Relaxed surfaces of Zr2Fe3Ge (P63/mmc)

Miller indices refer to the conventional cell with roughly a = 4.9 Å, c = 7.9 Å. A slab's termination, or an adsorbate's site, needn't be the most stable one. Unless it was free, the lattice is the bulk crystal's, which may come from another functional.

A (10-12) slab (24 Fe, 8 Ge and 16 Zr atoms, net moment 30.9 μB), relaxed in PBEsol:
48
Lattice="4.9486 0 0 0 11.7568 0 0 0 26.5294" pbc="T T F"
Zr 0 3.291 7.748
Fe 1.175 0.528 8.188
Fe 3.773 0.528 8.188
Zr 2.474 9.783 8.289
Fe 0 5.823 8.643
Ge 0 8.271 8.731
Ge 2.474 2.47 8.847
Fe 0 10.662 9.315
Zr 2.474 6.78 9.385
Fe 1.21 4.29 9.852
Fe 3.738 4.29 9.852
Zr 0 1.724 10.288
Zr 2.474 11.721 10.48
Fe 1.285 9.089 10.794
Fe 3.664 9.089 10.794
Zr 0 6.573 11.191
Fe 2.474 2.686 11.39
Ge 2.474 5.153 11.799
Ge 0 10.999 11.805
Fe 2.474 7.598 12.206
Zr 0 3.753 12.405
Fe 1.278 1.163 12.782
Fe 3.67 1.163 12.782
Zr 2.474 10.333 13.181
Zr 0 8.574 13.348
Fe 1.196 5.988 13.747
Fe 3.752 5.988 13.747
Zr 2.474 3.397 14.125
Fe 0 11.309 14.323
Ge 0 1.998 14.73
Ge 2.474 7.908 14.725
Fe 0 4.465 15.139
Zr 2.474 0.578 15.339
Fe 1.189 9.818 15.735
Fe 3.759 9.818 15.735
Zr 0 7.187 16.049
Zr 2.474 5.427 16.242
Fe 1.264 2.86 16.677
Fe 3.685 2.86 16.677
Zr 0 0.371 17.144
Fe 2.474 8.245 17.214
Ge 0 4.681 17.682
Ge 2.474 10.636 17.799
Fe 2.474 1.328 17.886
Zr 0 9.124 18.24
Fe 1.299 6.623 18.342
Fe 3.65 6.623 18.342
Zr 2.474 3.86 18.782

A (11-20) slab (30 Fe, 10 Ge and 20 Zr atoms, net moment 42.3 μB), relaxed in PBEsol:
60
Lattice="8.0471 0 0 0 8.5712 0 0 0 27.2806" pbc="T T F"
Fe 2.012 3.73 7.71
Fe 6.035 4.842 7.71
Ge 0 0 8.693
Ge 4.024 0 8.693
Zr 4.488 2.822 8.724
Zr 7.582 2.822 8.724
Zr 0.465 5.75 8.724
Zr 3.559 5.75 8.724
Fe 2.012 1.473 8.833
Fe 6.035 7.098 8.833
Fe 6.035 0.76 9.923
Fe 2.012 3.566 9.901
Fe 6.035 5.005 9.901
Fe 2.012 7.811 9.923
Zr 0.524 1.427 11.178
Zr 3.5 1.427 11.178
Fe 6.035 2.791 11.152
Ge 0 4.286 11.167
Ge 4.024 4.286 11.167
Fe 2.012 5.78 11.152
Zr 4.548 7.144 11.178
Zr 7.523 7.144 11.178
Fe 6.035 0.748 12.352
Fe 2.012 7.823 12.352
Fe 2.012 3.553 12.459
Fe 6.035 5.019 12.459
Ge 0 0 13.64
Ge 4.024 0 13.64
Fe 2.012 1.48 13.64
Zr 4.554 2.861 13.64
Zr 7.516 2.861 13.64
Zr 0.531 5.711 13.64
Zr 3.493 5.711 13.64
Fe 6.035 7.091 13.64
Fe 2.012 3.553 14.821
Fe 6.035 5.019 14.821
Fe 6.035 0.748 14.929
Fe 2.012 7.823 14.929
Zr 0.524 1.427 16.103
Zr 3.5 1.427 16.103
Fe 6.035 2.791 16.129
Ge 0 4.286 16.113
Ge 4.024 4.286 16.113
Fe 2.012 5.78 16.129
Zr 4.548 7.144 16.103
Zr 7.523 7.144 16.103
Fe 6.035 0.76 17.358
Fe 2.012 3.566 17.379
Fe 6.035 5.005 17.379
Fe 2.012 7.811 17.358
Fe 2.012 1.473 18.448
Fe 6.035 7.098 18.448
Ge 0 0 18.588
Ge 4.024 0 18.588
Zr 4.488 2.822 18.557
Zr 7.582 2.822 18.557
Zr 0.465 5.75 18.557
Zr 3.559 5.75 18.557
Fe 2.012 3.73 19.57
Fe 6.035 4.842 19.57

A (10-14) slab (36 Fe, 12 Ge and 24 Zr atoms, net moment 45.8 μB), relaxed in PBEsol:
72
Lattice="4.9486 0 0 0 18.9372 0 0 0 26.4891" pbc="T T F"
Fe 0 18.177 7.827
Zr 0 13.911 8.218
Ge 0 1.622 8.55
Zr 2.474 3.188 8.566
Ge 0 11.165 8.648
Fe 1.193 16.417 8.635
Fe 3.756 16.417 8.635
Zr 2.474 0.026 8.805
Fe 1.198 5.64 9.187
Fe 3.751 5.64 9.187
Zr 0 8.476 9.458
Fe 2.474 14.562 9.473
Zr 2.474 10.412 9.654
Fe 0 3.778 9.793
Ge 2.474 7.424 10.325
Fe 1.26 12.704 10.261
Fe 3.688 12.704 10.261
Zr 0 18.29 10.462
Ge 2.474 16.754 10.693
Fe 1.285 1.845 10.764
Fe 3.664 1.845 10.764
Zr 0 15.256 10.81
Fe 0 10.722 11.136
Zr 2.474 4.477 11.206
Zr 0 6.25 11.5
Fe 2.474 0.018 11.736
Fe 1.2 8.85 11.907
Fe 3.748 8.85 11.907
Ge 0 3.386 12.265
Zr 2.474 14.38 12.333
Ge 0 12.883 12.417
Zr 2.474 11.367 12.455
Fe 2.474 6.842 12.839
Fe 1.191 16.948 12.774
Fe 3.758 16.948 12.774
Zr 0 0.607 13.104
Zr 2.474 2.352 13.385
Fe 1.283 4.949 13.715
Fe 3.665 4.949 13.715
Fe 0 15.055 13.65
Zr 0 10.53 14.034
Ge 2.474 9.014 14.072
Zr 0 7.516 14.156
Ge 2.474 18.511 14.224
Fe 1.274 13.047 14.582
Fe 3.675 13.047 14.582
Fe 0 2.941 14.753
Zr 2.474 15.647 14.989
Zr 0 17.419 15.283
Fe 2.474 11.174 15.353
Fe 1.189 1.114 15.725
Fe 3.759 1.114 15.725
Zr 2.474 6.641 15.679
Ge 0 5.143 15.796
Zr 2.474 3.606 16.027
Fe 1.214 9.192 16.228
Fe 3.734 9.192 16.228
Ge 0 14.473 16.164
Fe 2.474 18.118 16.696
Zr 0 11.485 16.835
Fe 0 7.335 17.016
Zr 2.474 13.421 17.031
Fe 1.276 16.257 17.302
Fe 3.672 16.257 17.302
Zr 0 2.934 17.684
Ge 2.474 10.731 17.841
Ge 2.474 1.338 17.939
Fe 1.282 5.48 17.854
Fe 3.667 5.48 17.854
Zr 0 18.709 17.924
Zr 2.474 7.986 18.271
Fe 2.474 3.719 18.663

A (11-22) slab (30 Fe, 10 Ge and 20 Zr atoms, net moment 41.9 μB), relaxed in PBEsol with the first 22 atoms held:
60
Lattice="8.5712 0 0 0 9.4469 0 0 0 24.7625" pbc="T T F"
Fe 7.831 3.221 10.623
Fe 5.026 7.944 10.623
Ge 0 0.835 10.661
Fe 3.545 3.173 10.7
Ge 4.286 5.559 10.661
Fe 0.741 7.897 10.7
Zr 5.714 1.287 10.939
Zr 7.143 6.011 10.939
Fe 1.481 2.549 11.715
Fe 2.805 7.272 11.715
Zr 5.714 3.81 12.491
Zr 7.143 8.534 12.491
Fe 3.545 1.925 12.73
Fe 0.741 6.648 12.73
Fe 7.831 1.877 12.808
Ge 0 4.262 12.769
Fe 5.026 6.6 12.808
Ge 4.286 8.986 12.769
Zr 2.857 4.715 13.047
Zr 1.429 9.438 13.047
Fe 5.767 1.253 13.823
Fe 7.09 5.976 13.823
Fe 2.808 0.334 7.795
Fe 1.477 5.058 7.795
Zr 7.155 1.731 8.339
Zr 5.701 6.454 8.339
Ge 4.35 2.177 8.479
Ge 8.507 6.901 8.479
Fe 3.546 4.501 8.6
Fe 0.74 9.224 8.6
Fe 7.888 4.481 8.688
Fe 4.969 9.205 8.688
Zr 1.523 2.56 8.775
Zr 2.762 7.284 8.775
Fe 5.789 3.851 9.575
Fe 7.067 8.574 9.575
Zr 2.852 0.382 10.412
Zr 1.434 5.106 10.412
Zr 1.42 2.507 14.573
Zr 2.865 7.23 14.573
Fe 7.835 0.626 14.829
Ge 4.268 2.951 14.848
Fe 5.022 5.349 14.829
Ge 0.018 7.675 14.848
Fe 3.56 0.602 14.912
Fe 0.725 5.326 14.912
Zr 7.124 3.424 15.161
Zr 5.733 8.147 15.161
Fe 2.788 4.67 15.96
Fe 1.498 9.393 15.96
Zr 5.709 1.264 16.696
Zr 7.148 5.988 16.696
Fe 0.69 4.054 16.796
Fe 3.595 8.777 16.796
Fe 4.943 3.995 16.909
Fe 7.914 8.719 16.909
Ge 0.002 1.666 17.009
Ge 4.283 6.39 17.009
Zr 2.811 2.095 17.177
Zr 1.475 6.819 17.177

A (10-11) slab (36 Fe, 12 Ge and 24 Zr atoms, net moment 46.7 μB), relaxed in PBEsol:
72
Lattice="4.9486 0 0 0 18.2343 0 0 0 26.3479" pbc="T T F"
Ge 0 3.628 7.648
Zr 0 16.686 8.032
Fe 0 1.231 8.107
Zr 2.474 7.481 8.069
Fe 2.474 10.359 8.153
Zr 2.474 2.474 8.492
Zr 0 11.54 8.536
Fe 1.306 5.03 9.117
Fe 3.643 5.03 9.117
Fe 1.184 14.138 9.194
Fe 3.765 14.138 9.194
Ge 2.474 16.237 9.332
Ge 0 7.099 9.375
Fe 1.223 0.104 9.676
Fe 3.725 0.104 9.676
Fe 1.248 9.202 9.683
Fe 3.701 9.202 9.683
Zr 2.474 11.822 10.23
Zr 0 2.663 10.32
Fe 2.474 4.002 10.894
Fe 0 13.109 10.888
Zr 0 16.018 10.922
Zr 2.474 6.914 10.953
Ge 2.474 1.531 11.285
Ge 0 10.657 11.275
Zr 0 5.296 11.658
Fe 0 8.177 11.668
Zr 2.474 14.409 11.679
Fe 2.474 17.287 11.66
Zr 0 0.382 12.303
Zr 2.474 9.535 12.285
Fe 1.196 2.963 12.873
Fe 3.752 2.963 12.873
Fe 1.283 12.084 12.872
Fe 3.666 12.084 12.872
Ge 2.474 5.088 13.174
Ge 0 14.205 13.174
Fe 1.196 7.213 13.474
Fe 3.752 7.213 13.474
Fe 1.283 16.326 13.476
Fe 3.666 16.326 13.476
Zr 0 9.794 14.045
Zr 2.474 0.642 14.063
Fe 0 2 14.68
Zr 0 4.881 14.69
Fe 2.474 11.123 14.688
Zr 2.474 14.002 14.669
Ge 2.474 8.645 15.063
Ge 0 17.754 15.073
Zr 2.474 3.262 15.395
Zr 0 12.392 15.426
Fe 2.474 6.174 15.454
Fe 0 15.302 15.46
Zr 0 7.514 16.028
Zr 2.474 16.589 16.118
Fe 1.248 0.975 16.665
Fe 3.701 0.975 16.665
Fe 1.223 10.072 16.671
Fe 3.725 10.072 16.671
Ge 0 3.077 16.973
Ge 2.474 12.174 17.016
Fe 1.306 5.147 17.231
Fe 3.643 5.147 17.231
Fe 1.184 14.273 17.154
Fe 3.765 14.273 17.154
Zr 0 16.871 17.812
Zr 2.474 7.702 17.856
Fe 0 8.945 18.241
Fe 2.474 18.052 18.195
Zr 2.474 2.695 18.279
Zr 0 11.725 18.316
Ge 0 6.548 18.7

A (10-11) slab (18 Fe, 6 Ge and 12 Zr atoms, net moment 23.5 μB), relaxed in PBEsol with the first 15 atoms held:
36
Lattice="4.9486 0 0 2.4743 9.1171 0 0 0 25.9863" pbc="T T F"
Fe 2.474 4.009 10.921
Zr 2.474 6.9 10.902
Ge 2.474 1.537 11.283
Fe 4.949 8.182 11.644
Zr 4.949 5.291 11.664
Zr 4.949 0.397 12.294
Fe 1.192 2.964 12.882
Fe 3.757 2.964 12.882
Ge 2.474 5.088 13.174
Fe 3.757 7.212 13.466
Fe 6.14 7.212 13.466
Zr 2.474 0.662 14.054
Fe 4.949 1.994 14.704
Zr 4.949 4.885 14.684
Ge 2.474 8.639 15.065
Ge 4.949 3.626 7.638
Zr 2.474 7.5 8.031
Fe 4.949 1.228 8.099
Zr 2.474 2.49 8.491
Fe 3.646 5.017 9.123
Fe 6.251 5.017 9.123
Ge 4.949 7.103 9.356
Fe 1.225 0.102 9.656
Fe 3.724 0.102 9.656
Zr 4.949 2.664 10.314
Zr 2.474 3.275 15.425
Fe 2.474 6.188 15.454
Zr 4.949 7.479 16.107
Fe 1.247 0.969 16.66
Fe 3.702 0.969 16.66
Ge 4.949 3.069 17.03
Fe 3.652 5.16 17.156
Fe 6.245 5.16 17.156
Zr 2.474 7.76 17.811
Fe 4.949 8.93 18.197
Zr 2.474 2.605 18.307

A (20-21) slab (30 Fe, 10 Ge and 20 Zr atoms, net moment 43.2 μB), relaxed in PBEsol with the first 20 atoms held:
60
Lattice="4.9486 0 0 2.4743 16.655 0 0 0 24.8716" pbc="T T F"
Zr 4.949 6.528 10.678
Ge 2.474 2.785 11.16
Zr 2.474 15.697 11.641
Fe 3.757 8.808 11.997
Fe 6.14 8.808 11.997
Zr 4.949 11.442 11.986
Fe 2.474 0.46 12.073
Ge 2.474 6.673 12.195
Fe 2.474 12.887 12.317
Zr 4.949 1.905 12.404
Fe 1.192 4.539 12.393
Fe 3.757 4.539 12.393
Zr 4.949 14.304 12.749
Ge 2.474 10.561 13.23
Zr 4.949 6.819 13.712
Zr 2.474 2.563 14.057
Fe 2.474 8.236 14.144
Fe 3.757 16.584 14.068
Fe 6.14 16.584 14.068
Ge 2.474 14.449 14.266
Zr 2.474 0.056 7.596
Zr 2.474 12.484 7.821
Fe 4.949 1.481 8.018
Ge 4.949 7.755 7.958
Fe 3.636 9.892 8.05
Fe 6.262 9.892 8.05
Fe 4.949 14.09 8.233
Zr 2.474 3.005 8.258
Fe 1.222 5.598 8.416
Fe 3.726 5.598 8.416
Zr 2.474 15.374 8.661
Ge 4.949 11.722 9.026
Zr 2.474 7.857 9.356
Fe 1.218 1.018 9.924
Fe 3.731 1.018 9.924
Zr 4.949 3.607 9.891
Fe 4.949 9.334 10.017
Ge 4.949 15.554 10.166
Fe 2.474 5.075 10.254
Zr 2.474 10.77 10.338
Fe 3.657 13.407 10.3
Fe 6.24 13.407 10.3
Fe 4.949 4.008 14.37
Zr 4.949 9.724 14.421
Fe 3.74 12.327 14.488
Fe 6.157 12.327 14.488
Zr 2.474 5.482 15.024
Ge 4.949 1.613 15.362
Zr 4.949 14.642 15.745
Fe 1.218 7.776 16.042
Fe 3.73 7.776 16.042
Zr 2.474 10.285 16.176
Fe 2.474 15.919 16.161
Fe 1.31 3.454 16.338
Fe 3.639 3.454 16.338
Ge 4.949 5.608 16.397
Fe 4.949 11.846 16.408
Zr 2.474 0.866 16.57
Zr 2.474 13.274 16.798
Ge 4.949 9.567 17.237

A (10-13) slab (30 Fe, 10 Ge and 20 Zr atoms, net moment 38.6 μB), relaxed in PBEsol with the first 20 atoms held:
60
Lattice="4.9486 0 0 2.4743 15.1675 0 0 0 26.1513" pbc="T T F"
Zr 2.474 10.605 10.981
Fe 3.666 13.23 11.086
Fe 6.231 13.23 11.086
Zr 2.474 0.642 11.219
Fe 4.949 4.457 11.83
Ge 2.474 7.902 12.047
Fe 4.949 11.347 12.265
Zr 2.474 15.162 12.876
Fe 1.283 2.574 13.009
Fe 3.666 2.574 13.009
Zr 2.474 5.199 13.113
Ge 4.949 13.669 13.184
Zr 4.949 6.973 13.255
Fe 3.757 9.597 13.36
Fe 6.14 9.597 13.36
Zr 2.474 12.177 13.492
Fe 2.474 0.825 14.104
Ge 4.949 4.269 14.321
Fe 2.474 7.714 14.538
Zr 4.949 11.529 15.15
Ge 4.949 0.036 7.553
Fe 2.474 3.337 7.951
Zr 4.949 7.3 8.37
Ge 2.474 5.747 8.522
Zr 2.474 12.55 8.649
Zr 4.949 14.487 8.569
Fe 3.667 9.78 8.726
Fe 6.23 9.78 8.726
Fe 1.262 1.633 8.891
Fe 3.686 1.633 8.891
Zr 4.949 4.175 8.91
Fe 2.474 8.002 9.544
Ge 4.949 11.645 9.683
Fe 2.474 14.955 10.039
Zr 2.474 3.647 10.619
Fe 1.192 6.188 10.702
Fe 3.756 6.188 10.702
Ge 4.949 2.144 10.942
Zr 4.949 8.845 10.872
Fe 3.676 14.095 15.304
Fe 6.221 14.095 15.304
Zr 4.949 1.533 15.373
Ge 2.474 10.028 15.402
Zr 2.474 3.314 15.496
Fe 1.284 5.98 15.67
Fe 3.664 5.98 15.67
Zr 4.949 8.514 15.753
Fe 2.474 12.378 16.463
Ge 2.474 0.51 16.694
Fe 4.949 4.158 16.822
Fe 3.745 10.537 17.417
Fe 6.152 10.537 17.417
Zr 2.474 7.987 17.46
Fe 1.192 2.375 17.635
Fe 3.756 2.375 17.635
Zr 2.474 14.761 17.663
Zr 4.949 12.783 17.811
Ge 4.949 6.419 17.851
Zr 2.474 4.859 17.996
Fe 4.949 8.861 18.375

A (11-21) slab (30 Fe, 10 Ge and 20 Zr atoms, net moment 42 μB), relaxed in PBEsol with the first 21 atoms held:
60
Lattice="8.5712 0 0 4.2856 8.4189 0 0 0 26.7817" pbc="T T F"
Zr 2.857 1.884 11.439
Ge 8.571 2.391 11.595
Zr 5.714 2.899 11.751
Fe 5.026 0.118 12.143
Fe 0.741 0.092 12.23
Fe 10.052 4.314 12.187
Zr 5.714 5.73 12.622
Ge 8.571 6.237 12.778
Zr 11.428 6.745 12.934
Fe 3.545 3.964 13.326
Fe 7.831 3.937 13.413
Fe 7.09 8.16 13.369
Zr 7.143 1.157 13.804
Ge 4.286 1.664 13.96
Zr 1.429 2.172 14.116
Fe 5.026 7.81 14.508
Fe 5.767 3.587 14.552
Fe 9.312 7.783 14.595
Zr 10 5.003 14.987
Ge 4.286 5.51 15.143
Zr 7.143 6.017 15.299
Fe 9.15 1.425 7.709
Zr 5.759 7.129 8.022
Ge 8.534 7.659 8.106
Zr 11.409 8.13 8.303
Fe 3.584 5.46 8.737
Fe 2.77 1.117 8.759
Fe 7.904 5.398 8.825
Zr 7.117 2.714 9.068
Ge 4.279 3.113 9.168
Zr 10.047 3.568 9.298
Fe 0.704 0.818 9.804
Fe 5.043 0.844 9.816
Fe 5.767 5.045 9.802
Zr 9.999 6.432 10.281
Ge 4.288 6.979 10.469
Zr 7.134 7.468 10.624
Fe 7.07 0.485 10.991
Fe 7.847 4.668 10.97
Fe 3.551 4.654 11.055
Fe 7.843 3.256 15.675
Fe 11.365 7.42 15.746
Fe 3.556 3.234 15.765
Zr 2.855 0.434 16.134
Ge 8.579 0.943 16.285
Zr 5.725 1.462 16.428
Fe 1.491 2.869 16.935
Fe 4.992 7.102 16.949
Fe 9.332 7.057 16.918
Zr 5.789 4.34 17.491
Ge 8.579 4.784 17.572
Zr 2.837 5.162 17.677
Fe 3.629 2.488 17.94
Fe 7.812 2.474 18.031
Fe 7.073 6.8 17.966
Zr 11.413 8.178 18.436
Ge 4.256 0.199 18.687
Zr 1.457 0.839 18.728
Fe 5.753 2.133 18.988
Fe 4.898 6.472 19.044

A (10-10) slab (18 Fe, 6 Ge and 12 Zr atoms, net moment 24.8 μB), relaxed in PBEsol with the first 12 atoms held:
36
Lattice="4.9486 0 0 0 8.0471 0 0 0 27.1163" pbc="T T F"
Ge 2.474 0 11.786
Ge 2.474 4.024 11.786
Fe 1.192 6.035 12.526
Fe 3.757 6.035 12.526
Zr 0 0.531 13.214
Zr 0 3.493 13.214
Fe 2.474 2.012 13.267
Zr 2.474 4.554 14.643
Fe 0 6.035 14.59
Zr 2.474 7.516 14.643
Fe 1.283 2.012 15.331
Fe 3.666 2.012 15.331
Ge 0 4.057 7.663
Ge 0 8.014 7.663
Fe 1.244 6.035 8.349
Fe 3.705 6.035 8.349
Zr 2.474 0.464 8.875
Fe 0 2.012 8.943
Zr 2.474 3.56 8.875
Fe 2.474 6.035 10.321
Zr 0 4.544 10.417
Zr 0 7.526 10.417
Fe 1.198 2.012 10.978
Fe 3.751 2.012 10.978
Ge 0 4.035 16.078
Ge 0 8.035 16.078
Fe 1.257 6.035 16.837
Fe 3.691 6.035 16.837
Zr 2.474 0.487 17.495
Fe 0 2.012 17.509
Zr 2.474 3.537 17.495
Fe 2.474 6.035 18.798
Zr 0 4.524 18.942
Zr 0 7.547 18.942
Fe 1.251 2.012 19.386
Fe 3.698 2.012 19.386

A (11-23) slab (36 Fe, 12 Ge and 24 Zr atoms, net moment 47.9 μB), relaxed in PBEsol with the first 29 atoms held:
72
Lattice="8.5712 0 0 4.2856 10.9478 0 0 0 25.8788" pbc="T T F"
Zr 7.143 4.627 11.043
Fe 1.481 1.081 11.137
Fe 5.026 6.586 11.104
Fe 9.312 6.524 11.171
Zr 11.428 8.482 11.232
Ge 8.571 8.872 11.592
Fe 3.545 0.273 12.013
Fe 2.805 5.716 12.047
Zr 5.714 9.262 11.952
Fe 7.831 0.211 12.08
Zr 5.714 2.17 12.142
Ge 8.571 2.56 12.501
Zr 2.857 2.95 12.861
Fe 9.312 4.908 12.923
Fe 5.026 4.846 12.99
Fe 10.052 10.351 12.956
Zr 7.143 6.805 13.051
Ge 4.286 7.195 13.411
Zr 10 7.585 13.771
Fe 12.116 9.543 13.832
Fe 7.09 4.038 13.865
Fe 7.831 9.482 13.899
Zr 1.429 0.492 13.96
Ge 4.286 0.882 14.32
Zr 7.143 1.272 14.68
Fe 5.026 3.23 14.741
Fe 9.312 3.169 14.808
Fe 5.767 8.674 14.775
Zr 2.857 5.127 14.87
Zr 7.056 1.289 7.741
Fe 10.038 4.25 7.82
Fe 9.452 9.969 7.82
Ge 4.284 1.303 7.922
Zr 1.571 1.76 8.328
Fe 3.563 3.594 8.463
Fe 7.874 3.601 8.573
Zr 5.71 5.527 8.553
Fe 11.353 9.096 8.633
Ge 8.517 5.973 8.789
Zr 2.77 6.335 9.109
Fe 5.756 2.78 9.327
Fe 9.322 8.207 9.341
Zr 7.201 10.028 9.372
Fe 4.965 8.162 9.452
Ge 4.358 10.603 9.662
Zr 5.727 0.014 10.16
Fe 7.858 1.939 10.219
Fe 7.08 7.368 10.198
Fe 3.551 1.888 10.273
Zr 10.017 3.894 10.383
Ge 4.289 4.276 10.687
Ge 8.578 5.475 15.212
Zr 5.73 5.838 15.553
Fe 7.832 7.858 15.64
Fe 2.797 2.384 15.706
Fe 3.567 7.822 15.699
Zr 9.993 9.74 15.737
Ge 4.369 10.113 16.241
Fe 0.674 1.609 16.463
Fe 5.037 1.564 16.578
Fe 10.039 6.959 16.607
Zr 7.198 10.696 16.561
Zr 7.088 3.414 16.814
Ge 4.255 3.82 17.089
Fe 7.082 0.667 17.283
Zr 10.025 4.17 17.344
Fe 3.606 6.173 17.296
Fe 7.893 6.154 17.418
Zr 5.85 7.988 17.477
Ge 8.549 8.469 17.99
Zr 11.338 8.588 18.147
Fe 9.485 10.733 18.1
